Relaxed structures from a DFT study of these cases:
- a single Mo adatom on W(110)
- a 2-atom Mo cluster on W(110)
- a 3-atom Mo cluster on W(110)
- a 4-atom Mo cluster on W(110)
- a 5-atom Mo cluster on W(110)
- a 6-atom Mo cluster on W(110)

They can include metastable forms and reference structures, such as a clean host or a free molecule. Learned potentials proposed many of the starting structures, and made any amorphous part.

A slab (Mo5W96), relaxed in PBEsol with the first 48 atoms held:
101
Lattice="10.9275 -7.7269 0 7.285 10.3025 0 0 0 25.1433" pbc="T T F"
W 7.285 -5.151 1.995
W 10.017 -5.151 1.995
W 3.643 -2.575 1.995
W 6.375 -2.575 1.995
W 9.106 -2.575 1.995
W 11.838 -2.575 1.995
W 0 0 1.995
W 2.732 0 1.995
W 5.464 0 1.995
W 8.195 0 1.995
W 10.927 0 1.995
W 13.659 0 1.995
W 1.821 2.575 1.995
W 4.553 2.575 1.995
W 7.285 2.575 1.995
W 10.017 2.575 1.995
W 12.749 2.575 1.995
W 15.481 2.575 1.995
W 3.643 5.151 1.995
W 6.375 5.151 1.995
W 9.106 5.151 1.995
W 11.838 5.151 1.995
W 5.464 7.727 1.995
W 8.195 7.727 1.995
W 9.106 -6.439 4.227
W 5.464 -3.863 4.227
W 8.195 -3.863 4.227
W 10.927 -3.863 4.227
W 1.821 -1.288 4.227
W 4.553 -1.288 4.227
W 7.285 -1.288 4.227
W 10.017 -1.288 4.227
W 12.749 -1.288 4.227
W 0.911 1.288 4.227
W 3.643 1.288 4.227
W 6.375 1.288 4.227
W 9.106 1.288 4.227
W 11.838 1.288 4.227
W 14.57 1.288 4.227
W 2.732 3.863 4.227
W 5.464 3.863 4.227
W 8.195 3.863 4.227
W 10.927 3.863 4.227
W 13.659 3.863 4.227
W 4.553 6.439 4.227
W 7.285 6.44 4.227
W 10.017 6.44 4.227
W 6.375 9.015 4.227
W 6.381 -2.564 6.439
W 2.751 0.013 6.449
W 6.358 5.143 6.443
W 11.827 5.137 6.437
W 7.287 -5.153 6.471
W 10.013 -5.15 6.473
W 12.743 -5.149 6.465
W 3.64 -2.572 6.457
W 9.11 -2.565 6.456
W 11.841 -2.575 6.46
W 14.564 -2.573 6.461
W 0.003 0.004 6.486
W 5.481 0.011 6.45
W 8.211 0.012 6.451
W 10.939 -0.007 6.466
W 13.665 0 6.464
W 4.549 2.58 6.465
W 7.28 2.576 6.464
W 10.009 2.56 6.451
W 12.741 2.565 6.461
W 15.484 2.572 6.482
W 9.088 5.13 6.452
W 5.468 7.724 6.474
W 8.193 7.728 6.465
W 11.821 -6.423 8.641
W 10.922 -3.866 8.618
W 13.657 -3.856 8.616
W 7.291 -1.287 8.641
W 10.024 -1.304 8.61
W 12.755 -1.29 8.618
W 15.475 -1.282 8.618
W 3.639 1.293 8.601
W 6.36 1.281 8.607
W 9.113 1.278 8.589
W 11.861 1.283 8.613
W 14.589 1.292 8.633
W 8.184 3.844 8.61
W 5.453 3.881 8.602
W 10.931 3.858 8.644
W 12.733 6.444 8.615
W 8.206 -3.861 8.706
W 4.55 -1.272 8.688
W 1.821 -1.25 8.687
W 13.659 3.851 8.709
W 16.398 3.853 8.677
W 7.301 6.435 8.666
W 9.991 6.408 8.688
W 6.386 9.018 8.722
Mo 8.242 7.738 10.564
Mo 7.092 -5.007 10.719
Mo 6.344 -2.657 10.667
Mo 11.858 5.219 10.674
Mo 10.94 7.638 10.663

A slab (Mo5W96), relaxed in RPBE with the first 48 atoms held:
101
Lattice="11.0765 -7.8323 0 7.3843 10.443 0 0 0 25.4863" pbc="T T F"
W 7.384 -5.222 2.023
W 10.153 -5.222 2.023
W 3.692 -2.61 2.023
W 6.462 -2.61 2.023
W 9.231 -2.61 2.023
W 12 -2.61 2.023
W 0 0 2.023
W 2.769 0 2.023
W 5.538 0 2.023
W 8.307 0 2.023
W 11.076 0 2.023
W 13.846 0 2.023
W 1.846 2.61 2.023
W 4.615 2.61 2.023
W 7.384 2.61 2.023
W 10.153 2.61 2.023
W 12.923 2.61 2.023
W 15.692 2.61 2.023
W 3.693 5.222 2.023
W 6.462 5.222 2.023
W 9.231 5.222 2.023
W 12 5.222 2.023
W 5.538 7.832 2.023
W 8.307 7.832 2.023
W 9.231 -6.527 4.284
W 5.538 -3.916 4.284
W 8.307 -3.916 4.284
W 11.076 -3.916 4.284
W 1.846 -1.306 4.284
W 4.615 -1.306 4.284
W 7.384 -1.306 4.284
W 10.153 -1.306 4.284
W 12.923 -1.306 4.284
W 0.923 1.306 4.284
W 3.692 1.306 4.284
W 6.462 1.306 4.284
W 9.231 1.306 4.284
W 12 1.306 4.284
W 14.769 1.306 4.284
W 2.769 3.916 4.284
W 5.538 3.916 4.284
W 8.307 3.916 4.284
W 11.076 3.916 4.284
W 13.846 3.916 4.284
W 4.615 6.527 4.284
W 7.384 6.527 4.284
W 10.153 6.527 4.284
W 6.462 9.138 4.284
W 11.058 -7.819 6.548
W 7.384 -5.221 6.55
W 12.909 -5.23 6.533
W 3.711 -2.624 6.548
W 2.751 -0.025 6.509
W 5.535 -0.016 6.533
W 16.618 0.016 6.533
W 4.614 2.609 6.536
W 6.462 5.223 6.536
W 9.244 5.23 6.533
W 8.325 7.858 6.509
W 10.146 -5.215 6.553
W 6.47 -2.615 6.553
W 9.237 -2.602 6.558
W 12.008 -2.619 6.571
W 8.297 0.006 6.571
W 11.076 0 6.584
W 13.856 -0.005 6.571
W 7.374 2.618 6.586
W 10.145 2.619 6.571
W 12.916 2.602 6.558
W 15.683 2.615 6.553
W 3.702 5.214 6.586
W 12.007 5.215 6.553
W 3.641 1.233 8.64
W 7.436 6.6 8.64
W 9.216 -6.517 8.733
W 11.969 -6.519 8.718
W 5.553 -3.926 8.733
W 8.314 -3.907 8.731
W 11.075 -3.9 8.748
W 1.846 -1.305 8.686
W 4.632 -1.331 8.718
W 7.4 -1.301 8.748
W 14.753 1.301 8.748
W 17.521 1.332 8.718
W 11.077 3.9 8.748
W 13.839 3.907 8.731
W 10.184 6.52 8.718
W 10.163 -1.292 8.762
W 12.943 -1.319 8.84
W 6.439 1.282 8.849
W 9.21 1.319 8.84
W 11.99 1.292 8.762
W 2.755 3.887 8.849
W 8.322 3.945 8.849
W 4.638 6.55 8.849
W 5.538 3.916 8.944
Mo 14.732 -2.585 10.83
Mo 4.386 2.287 10.759
Mo 7.421 2.585 10.83
Mo 6.69 5.545 10.759
Mo 5.538 3.916 11.995

A slab (Mo5W96), relaxed in PBEsol with the first 48 atoms held:
101
Lattice="10.9275 -7.7269 0 7.285 10.3025 0 0 0 25.1433" pbc="T T F"
W 7.285 -5.151 1.995
W 10.017 -5.151 1.995
W 3.643 -2.575 1.995
W 6.375 -2.575 1.995
W 9.106 -2.575 1.995
W 11.838 -2.575 1.995
W 0 0 1.995
W 2.732 0 1.995
W 5.464 0 1.995
W 8.195 0 1.995
W 10.927 0 1.995
W 13.659 0 1.995
W 1.821 2.575 1.995
W 4.553 2.575 1.995
W 7.285 2.575 1.995
W 10.017 2.575 1.995
W 12.749 2.575 1.995
W 15.481 2.575 1.995
W 3.643 5.151 1.995
W 6.375 5.151 1.995
W 9.106 5.151 1.995
W 11.838 5.151 1.995
W 5.464 7.727 1.995
W 8.195 7.727 1.995
W 9.106 -6.439 4.227
W 5.464 -3.863 4.227
W 8.195 -3.863 4.227
W 10.927 -3.863 4.227
W 1.821 -1.288 4.227
W 4.553 -1.288 4.227
W 7.285 -1.288 4.227
W 10.017 -1.288 4.227
W 12.749 -1.288 4.227
W 0.911 1.288 4.227
W 3.643 1.288 4.227
W 6.375 1.288 4.227
W 9.106 1.288 4.227
W 11.838 1.288 4.227
W 14.57 1.288 4.227
W 2.732 3.863 4.227
W 5.464 3.863 4.227
W 8.195 3.863 4.227
W 10.927 3.863 4.227
W 13.659 3.863 4.227
W 4.553 6.439 4.227
W 7.285 6.44 4.227
W 10.017 6.44 4.227
W 6.375 9.015 4.227
W 12.736 -5.158 6.443
W 2.714 -0.026 6.418
W 5.462 -0.014 6.443
W 16.393 0.015 6.444
W 4.552 2.575 6.443
W 6.375 5.152 6.443
W 9.119 5.158 6.443
W 8.214 7.753 6.418
W 10.909 -7.713 6.458
W 7.285 -5.151 6.457
W 10.01 -5.144 6.463
W 3.661 -2.589 6.458
W 6.383 -2.579 6.463
W 9.112 -2.567 6.467
W 11.846 -2.582 6.48
W 8.187 0.005 6.48
W 10.928 0 6.493
W 13.668 -0.005 6.48
W 7.277 2.581 6.492
W 10.009 2.582 6.48
W 12.742 2.567 6.467
W 15.472 2.58 6.463
W 3.651 5.146 6.492
W 11.845 5.144 6.463
W 3.586 1.208 8.517
W 7.341 6.519 8.517
W 9.093 -6.43 8.618
W 11.805 -6.432 8.604
W 5.476 -3.873 8.618
W 8.2 -3.857 8.612
W 10.926 -3.848 8.633
W 1.821 -1.288 8.571
W 4.571 -1.316 8.604
W 7.3 -1.284 8.633
W 10.025 -1.276 8.643
W 11.829 1.276 8.643
W 14.555 1.284 8.633
W 17.284 1.316 8.604
W 10.929 3.848 8.633
W 13.655 3.857 8.612
W 10.05 6.432 8.604
W 12.77 -1.303 8.719
W 6.347 1.262 8.721
W 9.085 1.303 8.719
W 2.717 3.829 8.721
W 8.21 3.898 8.721
W 4.581 6.465 8.721
W 5.464 3.864 8.803
Mo 4.326 2.255 10.594
Mo 6.601 5.473 10.594
Mo 14.545 -2.558 10.675
Mo 7.31 2.558 10.675
Mo 5.463 3.864 11.81

A slab (Mo6W96, net moment 1.4 μB), relaxed in r2SCAN+rVV10 with the first 48 atoms held:
102
Lattice="10.9521 -7.7443 0 7.3014 10.3257 0 0 0 25.2" pbc="T T F"
W 7.301 -5.163 2
W 10.039 -5.163 2
W 3.651 -2.581 2
W 6.389 -2.581 2
W 9.127 -2.581 2
W 11.865 -2.581 2
W 0 0 2
W 2.738 0 2
W 5.476 0 2
W 8.214 0 2
W 10.952 0 2
W 13.69 0 2
W 1.825 2.581 2
W 4.563 2.581 2
W 7.301 2.581 2
W 10.039 2.581 2
W 12.778 2.581 2
W 15.516 2.581 2
W 3.651 5.163 2
W 6.389 5.163 2
W 9.127 5.163 2
W 11.865 5.163 2
W 5.476 7.744 2
W 8.214 7.744 2
W 9.127 -6.454 4.236
W 5.476 -3.872 4.236
W 8.214 -3.872 4.236
W 10.952 -3.872 4.236
W 1.825 -1.291 4.236
W 4.563 -1.291 4.236
W 7.301 -1.291 4.236
W 10.039 -1.291 4.236
W 12.778 -1.291 4.236
W 0.913 1.291 4.236
W 3.651 1.291 4.236
W 6.389 1.291 4.236
W 9.127 1.291 4.236
W 11.865 1.291 4.236
W 14.603 1.291 4.236
W 2.738 3.872 4.236
W 5.476 3.872 4.236
W 8.214 3.872 4.236
W 10.952 3.872 4.236
W 13.69 3.872 4.236
W 4.563 6.454 4.236
W 7.301 6.454 4.236
W 10.039 6.454 4.236
W 6.389 9.035 4.236
W 10.951 -7.742 6.488
W 10.041 -5.163 6.488
W 12.776 -5.159 6.5
W 6.378 -2.595 6.46
W 9.138 -2.568 6.46
W 11.87 -2.566 6.477
W 2.74 -0.004 6.5
W 5.475 0 6.488
W 8.223 0.015 6.458
W 10.957 0.02 6.475
W 13.697 -0.008 6.484
W 4.565 2.579 6.488
W 7.311 2.597 6.47
W 10.044 2.6 6.468
W 12.773 2.563 6.468
W 15.506 2.565 6.47
W 11.86 5.143 6.475
W 14.594 5.147 6.458
W 3.654 5.161 6.481
W 6.386 5.168 6.48
W 9.12 5.171 6.484
W 5.478 7.74 6.48
W 8.21 7.746 6.481
W 10.946 7.729 6.477
W 12.782 -1.31 8.637
W 11.875 1.288 8.618
W 14.625 1.283 8.636
W 5.46 3.867 8.642
W 8.192 3.88 8.636
W 10.942 3.875 8.618
W 4.57 6.447 8.645
W 7.295 6.46 8.645
W 10.035 6.473 8.637
W 6.404 9.04 8.643
W 8.206 -3.871 8.656
W 10.943 -3.87 8.744
W 1.829 -1.277 8.656
W 4.572 -1.293 8.745
W 7.31 -1.292 8.656
W 10.063 -1.271 8.704
W 0.931 1.286 8.708
W 3.633 1.295 8.708
W 6.377 1.311 8.725
W 9.117 1.302 8.666
W 2.735 3.859 8.656
W 13.701 3.861 8.666
W 16.44 3.852 8.724
W 12.754 6.435 8.704
Mo 7.374 -5.131 10.693
Mo 9.888 -5.123 10.716
Mo 5.626 -0.042 10.717
Mo 8.146 -0.036 10.693
Mo 6.506 -2.598 10.754
Mo 9.008 -2.56 10.755

A slab (Mo6W96), relaxed in r2SCAN+rVV10 with the first 48 atoms held:
102
Lattice="10.9521 -7.7443 0 7.3014 10.3257 0 0 0 25.2" pbc="T T F"
W 7.301 -5.163 2
W 10.039 -5.163 2
W 3.651 -2.581 2
W 6.389 -2.581 2
W 9.127 -2.581 2
W 11.865 -2.581 2
W 0 0 2
W 2.738 0 2
W 5.476 0 2
W 8.214 0 2
W 10.952 0 2
W 13.69 0 2
W 1.825 2.581 2
W 4.563 2.581 2
W 7.301 2.581 2
W 10.039 2.581 2
W 12.778 2.581 2
W 15.516 2.581 2
W 3.651 5.163 2
W 6.389 5.163 2
W 9.127 5.163 2
W 11.865 5.163 2
W 5.476 7.744 2
W 8.214 7.744 2
W 9.127 -6.454 4.236
W 5.476 -3.872 4.236
W 8.214 -3.872 4.236
W 10.952 -3.872 4.236
W 1.825 -1.291 4.236
W 4.563 -1.291 4.236
W 7.301 -1.291 4.236
W 10.039 -1.291 4.236
W 12.778 -1.291 4.236
W 0.913 1.291 4.236
W 3.651 1.291 4.236
W 6.389 1.291 4.236
W 9.127 1.291 4.236
W 11.865 1.291 4.236
W 14.603 1.291 4.236
W 2.738 3.872 4.236
W 5.476 3.872 4.236
W 8.214 3.872 4.236
W 10.952 3.872 4.236
W 13.69 3.872 4.236
W 4.563 6.454 4.236
W 7.301 6.454 4.236
W 10.039 6.454 4.236
W 6.389 9.035 4.236
W 10.041 -5.167 6.49
W 6.394 -2.587 6.487
W 9.125 -2.575 6.483
W 11.865 -2.577 6.487
W 14.599 -2.579 6.482
W 2.736 0.003 6.482
W 5.487 0.015 6.458
W 8.235 0.012 6.472
W 10.966 0.009 6.463
W 13.695 0 6.479
W 16.423 -0.001 6.481
W 1.829 2.584 6.494
W 4.567 2.6 6.471
W 7.306 2.588 6.475
W 10.041 2.581 6.487
W 12.783 2.577 6.483
W 15.52 2.579 6.482
W 11.853 5.146 6.464
W 6.38 5.168 6.487
W 9.117 5.156 6.474
W 14.582 5.151 6.471
W 8.199 7.735 6.466
W 10.937 7.728 6.458
W 7.305 10.321 6.487
W 4.572 -1.298 8.641
W 12.775 -1.302 8.637
W 15.509 -1.289 8.644
W 6.421 1.34 8.625
W 9.141 1.3 8.647
W 11.876 1.272 8.629
W 14.609 1.295 8.641
W 17.341 1.301 8.646
W 5.457 3.877 8.644
W 8.213 3.877 8.631
W 10.968 3.866 8.639
W 13.7 3.88 8.64
W 10.005 6.409 8.628
W 7.291 6.469 8.641
W 9.153 -6.459 8.66
W 8.235 -3.91 8.701
W 10.954 -3.883 8.723
W 13.666 -3.876 8.658
W 10.02 -1.294 8.69
W 0.921 1.292 8.716
W 3.647 1.29 8.739
W 12.768 6.433 8.726
W 9.114 9.04 8.733
W 7.31 -1.265 8.769
Mo 9.098 -2.634 10.635
Mo 5.43 -0.095 10.718
Mo 2.763 -0.046 10.731
Mo 6.576 -2.698 10.784
Mo 3.698 -2.453 10.759
Mo 4.991 -1.575 12.476

A slab (Mo6W96), relaxed in RPBE with the first 48 atoms held:
102
Lattice="11.0765 -7.8323 0 7.3843 10.443 0 0 0 25.4863" pbc="T T F"
W 7.384 -5.222 2.023
W 10.153 -5.222 2.023
W 3.692 -2.61 2.023
W 6.462 -2.61 2.023
W 9.231 -2.61 2.023
W 12 -2.61 2.023
W 0 0 2.023
W 2.769 0 2.023
W 5.538 0 2.023
W 8.307 0 2.023
W 11.076 0 2.023
W 13.846 0 2.023
W 1.846 2.61 2.023
W 4.615 2.61 2.023
W 7.384 2.61 2.023
W 10.153 2.61 2.023
W 12.923 2.61 2.023
W 15.692 2.61 2.023
W 3.693 5.222 2.023
W 6.462 5.222 2.023
W 9.231 5.222 2.023
W 12 5.222 2.023
W 5.538 7.832 2.023
W 8.307 7.832 2.023
W 9.231 -6.527 4.284
W 5.538 -3.916 4.284
W 8.307 -3.916 4.284
W 11.076 -3.916 4.284
W 1.846 -1.306 4.284
W 4.615 -1.306 4.284
W 7.384 -1.306 4.284
W 10.153 -1.306 4.284
W 12.923 -1.306 4.284
W 0.923 1.306 4.284
W 3.692 1.306 4.284
W 6.462 1.306 4.284
W 9.231 1.306 4.284
W 12 1.306 4.284
W 14.769 1.306 4.284
W 2.769 3.916 4.284
W 5.538 3.916 4.284
W 8.307 3.916 4.284
W 11.076 3.916 4.284
W 13.846 3.916 4.284
W 4.615 6.527 4.284
W 7.384 6.527 4.284
W 10.153 6.527 4.284
W 6.462 9.138 4.284
W 6.451 -2.627 6.533
W 9.241 -2.594 6.532
W 8.318 0.018 6.53
W 11.08 0.022 6.547
W 7.396 2.626 6.541
W 10.158 2.631 6.539
W 12.918 2.59 6.539
W 15.68 2.595 6.541
W 11.996 5.199 6.548
W 14.758 5.204 6.53
W 11.075 -7.828 6.562
W 10.153 -5.221 6.565
W 12.921 -5.217 6.576
W 12.003 -2.593 6.55
W 2.771 -0.004 6.576
W 5.539 -0.001 6.565
W 13.852 -0.009 6.557
W 4.617 2.606 6.562
W 3.695 5.219 6.553
W 6.459 5.226 6.551
W 9.224 5.23 6.556
W 5.541 7.828 6.552
W 8.304 7.835 6.553
W 11.073 7.815 6.55
W 1.848 -1.295 8.746
W 12.929 -1.323 8.727
W 12.009 1.304 8.706
W 14.791 1.297 8.724
W 2.767 3.906 8.746
W 5.526 3.913 8.732
W 8.285 3.925 8.724
W 11.067 3.918 8.706
W 4.623 6.522 8.735
W 7.377 6.531 8.735
W 10.147 6.544 8.727
W 6.474 9.141 8.732
W 8.3 -3.915 8.755
W 11.07 -3.914 8.841
W 4.622 -1.308 8.841
W 7.392 -1.306 8.755
W 10.181 -1.283 8.802
W 0.942 1.298 8.801
W 3.673 1.313 8.801
W 6.448 1.328 8.826
W 9.219 1.317 8.765
W 13.857 3.905 8.765
W 16.628 3.894 8.825
W 12.895 6.505 8.802
Mo 7.452 -5.191 10.81
Mo 9.993 -5.173 10.833
Mo 5.698 -0.05 10.834
Mo 8.243 -0.033 10.81
Mo 6.585 -2.637 10.86
Mo 9.105 -2.581 10.86

A slab (Mo6W96), relaxed in PBEsol with the first 48 atoms held:
102
Lattice="10.9275 -7.7269 0 7.285 10.3025 0 0 0 25.1433" pbc="T T F"
W 7.285 -5.151 1.995
W 10.017 -5.151 1.995
W 3.643 -2.575 1.995
W 6.375 -2.575 1.995
W 9.106 -2.575 1.995
W 11.838 -2.575 1.995
W 0 0 1.995
W 2.732 0 1.995
W 5.464 0 1.995
W 8.195 0 1.995
W 10.927 0 1.995
W 13.659 0 1.995
W 1.821 2.575 1.995
W 4.553 2.575 1.995
W 7.285 2.575 1.995
W 10.017 2.575 1.995
W 12.749 2.575 1.995
W 15.481 2.575 1.995
W 3.643 5.151 1.995
W 6.375 5.151 1.995
W 9.106 5.151 1.995
W 11.838 5.151 1.995
W 5.464 7.727 1.995
W 8.195 7.727 1.995
W 9.106 -6.439 4.227
W 5.464 -3.863 4.227
W 8.195 -3.863 4.227
W 10.927 -3.863 4.227
W 1.821 -1.288 4.227
W 4.553 -1.288 4.227
W 7.285 -1.288 4.227
W 10.017 -1.288 4.227
W 12.749 -1.288 4.227
W 0.911 1.288 4.227
W 3.643 1.288 4.227
W 6.375 1.288 4.227
W 9.106 1.288 4.227
W 11.838 1.288 4.227
W 14.57 1.288 4.227
W 2.732 3.863 4.227
W 5.464 3.863 4.227
W 8.195 3.863 4.227
W 10.927 3.863 4.227
W 13.659 3.863 4.227
W 4.553 6.439 4.227
W 7.285 6.44 4.227
W 10.017 6.44 4.227
W 6.375 9.015 4.227
W 6.362 -2.592 6.439
W 9.118 -2.559 6.439
W 8.207 0.017 6.437
W 14.558 5.135 6.437
W 10.927 -7.722 6.471
W 10.018 -5.152 6.472
W 12.748 -5.148 6.485
W 11.842 -2.56 6.459
W 2.733 -0.003 6.485
W 5.463 0.001 6.472
W 10.933 0.021 6.457
W 13.666 -0.008 6.466
W 4.553 2.571 6.471
W 7.293 2.589 6.452
W 10.021 2.595 6.45
W 12.745 2.557 6.45
W 15.472 2.562 6.452
W 3.646 5.148 6.462
W 11.833 5.13 6.457
W 6.371 5.155 6.46
W 9.099 5.159 6.466
W 5.467 7.723 6.46
W 8.192 7.73 6.463
W 10.923 7.712 6.459
W 8.187 -3.86 8.619
W 1.821 -1.281 8.63
W 7.293 -1.291 8.619
W 12.76 -1.303 8.613
W 9.098 1.3 8.644
W 11.85 1.287 8.593
W 14.593 1.279 8.609
W 2.732 3.857 8.63
W 5.453 3.861 8.616
W 8.173 3.872 8.609
W 10.915 3.865 8.593
W 13.667 3.851 8.644
W 4.562 6.437 8.618
W 7.276 6.441 8.618
W 10.005 6.454 8.613
W 6.385 9.017 8.617
W 10.924 -3.856 8.715
W 4.556 -1.295 8.715
W 10.053 -1.259 8.679
W 0.926 1.28 8.682
W 3.627 1.296 8.682
W 6.363 1.311 8.703
W 16.403 3.84 8.703
W 12.713 6.411 8.679
Mo 7.337 -5.103 10.655
Mo 9.848 -5.083 10.675
Mo 6.495 -2.614 10.703
Mo 8.985 -2.536 10.704
Mo 5.632 -0.068 10.675
Mo 8.144 -0.049 10.654

A slab (Mo6W96), relaxed in RPBE with the first 48 atoms held:
102
Lattice="11.0765 -7.8323 0 7.3843 10.443 0 0 0 25.4863" pbc="T T F"
W 7.384 -5.222 2.023
W 10.153 -5.222 2.023
W 3.692 -2.61 2.023
W 6.462 -2.61 2.023
W 9.231 -2.61 2.023
W 12 -2.61 2.023
W 0 0 2.023
W 2.769 0 2.023
W 5.538 0 2.023
W 8.307 0 2.023
W 11.076 0 2.023
W 13.846 0 2.023
W 1.846 2.61 2.023
W 4.615 2.61 2.023
W 7.384 2.61 2.023
W 10.153 2.61 2.023
W 12.923 2.61 2.023
W 15.692 2.61 2.023
W 3.693 5.222 2.023
W 6.462 5.222 2.023
W 9.231 5.222 2.023
W 12 5.222 2.023
W 5.538 7.832 2.023
W 8.307 7.832 2.023
W 9.231 -6.527 4.284
W 5.538 -3.916 4.284
W 8.307 -3.916 4.284
W 11.076 -3.916 4.284
W 1.846 -1.306 4.284
W 4.615 -1.306 4.284
W 7.384 -1.306 4.284
W 10.153 -1.306 4.284
W 12.923 -1.306 4.284
W 0.923 1.306 4.284
W 3.692 1.306 4.284
W 6.462 1.306 4.284
W 9.231 1.306 4.284
W 12 1.306 4.284
W 14.769 1.306 4.284
W 2.769 3.916 4.284
W 5.538 3.916 4.284
W 8.307 3.916 4.284
W 11.076 3.916 4.284
W 13.846 3.916 4.284
W 4.615 6.527 4.284
W 7.384 6.527 4.284
W 10.153 6.527 4.284
W 6.462 9.138 4.284
W 5.551 0.016 6.532
W 8.329 0.012 6.545
W 11.091 0.009 6.534
W 4.619 2.629 6.543
W 7.389 2.618 6.545
W 9.221 5.214 6.544
W 11.987 5.206 6.536
W 14.745 5.21 6.544
W 8.293 7.822 6.538
W 11.061 7.814 6.532
W 10.154 -5.225 6.564
W 6.465 -2.615 6.565
W 9.227 -2.604 6.559
W 11.997 -2.607 6.561
W 14.764 -2.609 6.554
W 2.769 0.001 6.558
W 13.85 0 6.551
W 16.61 0 6.553
W 1.85 2.612 6.567
W 10.155 2.61 6.558
W 12.928 2.607 6.556
W 15.697 2.609 6.555
W 6.452 5.226 6.56
W 7.389 10.438 6.561
W 9.254 -6.538 8.749
W 13.825 -3.918 8.748
W 4.623 -1.311 8.74
W 12.921 -1.314 8.728
W 15.686 -1.303 8.734
W 9.247 1.319 8.734
W 12.01 1.286 8.72
W 14.773 1.308 8.73
W 17.537 1.309 8.737
W 6.493 1.357 8.721
W 5.52 3.924 8.735
W 8.305 3.922 8.719
W 11.092 3.911 8.728
W 13.853 3.922 8.729
W 7.373 6.541 8.731
W 10.119 6.483 8.723
W 8.328 -3.957 8.803
W 11.082 -3.93 8.813
W 10.133 -1.309 8.787
W 0.93 1.305 8.806
W 3.687 1.308 8.837
W 12.915 6.507 8.828
W 9.215 9.142 8.832
W 7.395 -1.273 8.87
Mo 9.195 -2.666 10.752
Mo 5.487 -0.098 10.841
Mo 6.652 -2.71 10.905
Mo 3.745 -2.475 10.882
Mo 2.806 -0.056 10.853
Mo 5.037 -1.582 12.625

A slab (Mo6W96), relaxed in PBEsol with the first 48 atoms held:
102
Lattice="10.9275 -7.7269 0 7.285 10.3025 0 0 0 25.1433" pbc="T T F"
W 7.285 -5.151 1.995
W 10.017 -5.151 1.995
W 3.643 -2.575 1.995
W 6.375 -2.575 1.995
W 9.106 -2.575 1.995
W 11.838 -2.575 1.995
W 0 0 1.995
W 2.732 0 1.995
W 5.464 0 1.995
W 8.195 0 1.995
W 10.927 0 1.995
W 13.659 0 1.995
W 1.821 2.575 1.995
W 4.553 2.575 1.995
W 7.285 2.575 1.995
W 10.017 2.575 1.995
W 12.749 2.575 1.995
W 15.481 2.575 1.995
W 3.643 5.151 1.995
W 6.375 5.151 1.995
W 9.106 5.151 1.995
W 11.838 5.151 1.995
W 5.464 7.727 1.995
W 8.195 7.727 1.995
W 9.106 -6.439 4.227
W 5.464 -3.863 4.227
W 8.195 -3.863 4.227
W 10.927 -3.863 4.227
W 1.821 -1.288 4.227
W 4.553 -1.288 4.227
W 7.285 -1.288 4.227
W 10.017 -1.288 4.227
W 12.749 -1.288 4.227
W 0.911 1.288 4.227
W 3.643 1.288 4.227
W 6.375 1.288 4.227
W 9.106 1.288 4.227
W 11.838 1.288 4.227
W 14.57 1.288 4.227
W 2.732 3.863 4.227
W 5.464 3.863 4.227
W 8.195 3.863 4.227
W 10.927 3.863 4.227
W 13.659 3.863 4.227
W 4.553 6.439 4.227
W 7.285 6.44 4.227
W 10.017 6.44 4.227
W 6.375 9.015 4.227
W 5.476 0.016 6.439
W 10.94 0.007 6.446
W 11.827 5.138 6.448
W 8.183 7.719 6.449
W 10.913 7.71 6.438
W 10.018 -5.155 6.473
W 6.38 -2.58 6.47
W 9.105 -2.57 6.466
W 11.837 -2.575 6.47
W 14.565 -2.575 6.463
W 0.003 -0.003 6.47
W 2.729 0.003 6.464
W 8.214 0.011 6.455
W 13.663 -0.001 6.46
W 16.387 0.001 6.462
W 1.824 2.578 6.476
W 4.556 2.592 6.454
W 7.289 2.583 6.456
W 10.019 2.575 6.468
W 12.754 2.572 6.465
W 15.486 2.575 6.465
W 9.097 5.145 6.455
W 14.55 5.141 6.453
W 6.365 5.156 6.47
W 9.129 -6.451 8.634
W 13.641 -3.863 8.633
W 4.56 -1.295 8.601
W 12.75 -1.293 8.611
W 15.477 -1.285 8.618
W 6.406 1.339 8.607
W 9.125 1.303 8.619
W 11.849 1.27 8.606
W 14.572 1.289 8.614
W 17.299 1.289 8.621
W 5.445 3.875 8.619
W 8.194 3.87 8.604
W 10.943 3.856 8.614
W 13.666 3.866 8.615
W 9.982 6.396 8.609
W 7.27 6.452 8.616
W 8.213 -3.905 8.674
W 10.934 -3.874 8.694
W 7.298 -1.255 8.737
W 10 -1.29 8.664
W 0.917 1.287 8.686
W 3.638 1.295 8.71
W 12.738 6.413 8.7
W 9.088 9.017 8.706
Mo 9.054 -2.62 10.599
Mo 6.559 -2.677 10.749
Mo 3.7 -2.453 10.714
Mo 2.783 -0.06 10.698
Mo 5.421 -0.093 10.673
Mo 4.973 -1.559 12.43
